Relaxed point defects in VTa3C4 (Pm-3m)

Each is one defect in a periodic cell, named by the atoms that it adds and removes. Nearby atoms may have rearranged, and its site needn't be the most stable one. Unless it was free, the lattice is the bulk crystal's, which may come from another functional.

One interstitial H atom (C8HTa6V2), relaxed in r2SCAN with the lattice free:
17
Lattice="4.4184 4.4324 0.0261 4.4184 -0.0261 -4.4324 -0.0291 4.4354 -4.4354" pbc="T T T"
C 4.425 4.436 -6.668
C 6.626 6.655 -6.659
Ta 6.645 4.441 -6.623
H 2.957 5.001 -5.005
C 4.435 2.223 -4.452
C 6.679 4.446 -4.45
V 8.821 4.469 -4.473
Ta 6.624 2.315 -4.424
C 2.18 4.42 -4.425
V 4.589 4.374 -4.378
Ta 6.645 6.619 -4.445
C 4.425 6.664 -4.44
Ta 0.017 2.26 -2.264
Ta 6.624 4.42 -2.319
C 2.223 2.235 -2.239
Ta 4.441 2.212 -2.216
C 4.435 4.448 -2.227
